Relaxed structures: ZnO/Mg0.0625Cd0.1875Zn0.75O on ZnO(0001)

Each layer is strained to the substrate's lattice, and an alloy is one quasirandom cell.

Bulk Mg0.0625Cd0.1875Zn0.75O, strained in its (0001) plane (3 Cd, 1 Mg, 16 O and 12 Zn atoms), relaxed in r2SCAN+rVV10:
32
Lattice="6.456 0 0 -3.228 5.5911 0 0 0 10.8613" pbc="T T T"
O 4.977 0.899 0.532
O 1.496 0.918 0.606
O 3.202 3.836 0.599
O 0.004 3.699 0.698
Zn -1.617 4.679 1.265
Zn 1.598 4.698 1.295
Cd 3.257 1.84 1.421
Mg -0.007 1.856 1.365
O -1.509 4.751 3.247
O -0.02 1.857 3.345
O 1.512 4.779 3.254
O 3.248 1.779 3.563
Zn 0.012 3.74 3.966
Zn 1.581 0.943 4.073
Zn 4.878 0.931 4.162
Cd 3.222 3.833 4.179
O 0.14 3.65 5.934
O 1.608 1.02 6.033
O 4.858 0.905 6.145
O 3.153 3.662 6.321
Zn 3.223 1.802 6.833
Zn 0.017 1.873 6.774
Zn 1.577 4.643 6.848
Cd -1.498 4.652 6.929
O 3.204 1.827 8.824
O -0.008 1.876 8.751
O 1.558 4.633 8.816
O -1.619 4.634 9.071
Zn 4.85 0.916 9.448
Zn 1.573 0.952 9.527
Zn 3.169 3.695 9.5
Zn 0.01 3.678 9.598

A superlattice of the two layers (5 Cd, 2 Mg, 48 O and 41 Zn atoms), relaxed in r2SCAN:
96
Lattice="6.456 0 0 -3.228 5.5911 0 0 0 31.9309" pbc="T T T"
O -0.029 3.715 0.547
O 1.572 0.897 0.611
O 4.835 0.894 0.628
O 3.204 3.705 0.851
Zn 3.202 1.796 1.285
Zn -0.023 1.864 1.264
Zn -1.6 4.648 1.322
Zn 1.547 4.639 1.32
O -0.023 1.85 3.235
O 3.203 1.82 3.261
O -1.621 4.643 3.283
O 1.573 4.638 3.281
Zn 1.582 0.916 3.915
Zn 4.826 0.913 3.906
Zn -0.025 3.697 3.935
Zn 3.205 3.697 3.87
O 3.212 3.701 5.849
O 1.591 0.912 5.878
O 4.83 0.91 5.872
O -0.017 3.7 5.893
Zn -0.019 1.837 6.534
Zn 3.212 1.843 6.506
Zn -1.64 4.635 6.508
Zn 1.607 4.634 6.506
O -0.003 1.843 8.495
O 3.226 1.85 8.473
O -1.621 4.643 8.475
O 1.615 4.643 8.474
Zn 1.619 0.913 9.123
Zn 4.833 0.913 9.124
Zn -0.002 3.715 9.111
Zn 3.226 3.71 9.125
O 1.636 0.933 11.089
O 4.851 0.933 11.09
O 0.016 3.734 11.073
O 3.245 3.729 11.091
Zn 0.017 1.872 11.704
Zn 3.244 1.869 11.743
Zn -1.591 4.659 11.73
Zn 1.626 4.657 11.726
O 0.023 1.893 13.666
O 3.248 1.884 13.712
O -1.577 4.669 13.69
O 1.626 4.665 13.689
Zn 1.621 0.945 14.317
Zn 4.877 0.944 14.305
Zn 3.253 3.759 14.326
Zn 0.024 3.737 14.363
O 4.989 0.916 16.247
O 1.523 0.916 16.265
O 0.028 3.717 16.341
O 3.261 3.88 16.281
Zn 1.623 4.703 16.942
Mg 0.022 1.871 16.998
Zn -1.561 4.699 16.962
Cd 3.262 1.877 17.07
O -1.471 4.772 18.935
O 1.539 4.788 18.909
O 0.014 1.878 18.984
O 3.271 1.808 19.22
Zn 0.047 3.749 19.619
Zn 1.608 0.972 19.724
Zn 4.905 0.952 19.778
Cd 3.249 3.859 19.833
O 0.163 3.663 21.589
O 1.623 1.038 21.686
O 4.871 0.922 21.775
O 3.172 3.682 21.979
Zn 0.024 1.882 22.404
Zn 3.243 1.819 22.462
Zn 1.597 4.67 22.483
Cd -1.475 4.668 22.565
O -0.014 1.882 24.387
O 3.206 1.836 24.463
O 1.56 4.649 24.456
O -1.621 4.644 24.712
Zn 4.848 0.928 25.088
Zn 1.57 0.964 25.148
Zn 3.167 3.703 25.125
Zn 0.011 3.684 25.208
O 4.956 0.902 27.041
O 1.469 0.925 27.092
O 3.182 3.84 27.092
O -0.014 3.689 27.176
Zn -1.627 4.681 27.717
Zn 1.568 4.689 27.769
Cd 3.227 1.842 27.901
Mg -0.028 1.858 27.851
O -1.521 4.758 29.704
O 1.473 4.766 29.738
O -0.027 1.874 29.836
O 3.21 1.787 30.054
Zn -0.03 3.75 30.479
Zn 1.557 0.927 30.561
Zn 4.858 0.935 30.589
Cd 3.21 3.85 30.622

A superlattice of the two layers (5 Cd, 1 Mg, 48 O and 42 Zn atoms), relaxed in r2SCAN:
96
Lattice="6.456 0 0 -3.228 5.5911 0 0 0 31.9309" pbc="T T T"
O 3.195 1.816 0.612
O -0.024 1.852 0.575
O 1.564 4.633 0.64
O -1.64 4.633 0.889
Zn 1.575 0.95 1.328
Zn 4.823 0.915 1.266
Zn 3.163 3.669 1.302
Zn 0.001 3.671 1.362
O 4.818 0.918 3.239
O 1.582 0.935 3.289
O -0.013 3.698 3.314
O 3.181 3.698 3.275
Zn -0.039 1.836 3.942
Zn 3.21 1.841 3.925
Zn -1.652 4.642 3.875
Zn 1.591 4.657 3.928
O -0.031 1.853 5.9
O 3.209 1.855 5.887
O -1.642 4.654 5.852
O 1.591 4.661 5.889
Zn 1.591 0.918 6.513
Zn -0.032 3.729 6.509
Zn 3.207 3.724 6.513
Zn 4.814 0.925 6.55
O 1.6 0.939 8.479
O 4.824 0.941 8.508
O -0.019 3.742 8.477
O 3.214 3.739 8.48
Zn -0.01 1.879 9.12
Zn 3.206 1.879 9.129
Zn -1.63 4.67 9.13
Zn 1.598 4.662 9.129
O 0.009 1.886 11.082
O 3.227 1.887 11.095
O -1.611 4.679 11.098
O 1.619 4.67 11.096
Zn 1.614 0.954 11.738
Zn 4.851 0.953 11.709
Zn 0.003 3.742 11.74
Zn 3.235 3.748 11.749
O 1.619 0.952 13.7
O 4.87 0.956 13.67
O 0.014 3.729 13.703
O 3.246 3.746 13.722
Zn 3.252 1.864 14.324
Zn -1.587 4.681 14.344
Zn 1.62 4.692 14.319
Zn 0.01 1.872 14.367
O 3.267 1.763 16.276
O 0.008 1.861 16.348
O -1.488 4.735 16.3
O 1.538 4.756 16.268
Zn 4.857 0.948 17.044
Zn 1.643 0.965 16.985
Zn 0.04 3.732 16.964
Cd 3.237 3.746 17.107
O 1.658 1.066 18.948
O 0.166 3.668 18.923
O 4.863 0.935 19.047
O 3.176 3.682 19.259
Zn 0.035 1.871 19.675
Zn 3.255 1.829 19.786
Cd -1.485 4.697 19.836
Zn 1.609 4.683 19.772
O 0.014 1.87 21.665
O 1.585 4.648 21.744
O 3.223 1.837 21.771
O -1.593 4.642 21.988
Zn 4.873 0.927 22.365
Zn 1.589 0.954 22.449
Zn 3.195 3.711 22.411
Zn 0.035 3.677 22.488
O 4.984 0.896 24.313
O 1.497 0.913 24.391
O 3.218 3.837 24.378
O 0.016 3.684 24.459
Zn -1.595 4.671 25.025
Zn 1.603 4.688 25.046
Mg -0.006 1.849 25.128
Cd 3.262 1.837 25.178
O -1.496 4.746 27.014
O 1.512 4.772 27.011
O -0.015 1.855 27.106
O 3.25 1.778 27.328
Zn 0.019 3.733 27.725
Zn 1.584 0.939 27.822
Zn 4.881 0.926 27.9
Cd 3.226 3.835 27.919
O 0.142 3.643 29.701
O 1.602 1.014 29.785
O 4.858 0.896 29.889
O 3.15 3.66 30.067
Zn 0.01 1.86 30.515
Zn 3.224 1.796 30.552
Zn 1.582 4.643 30.599
Cd -1.503 4.646 30.669
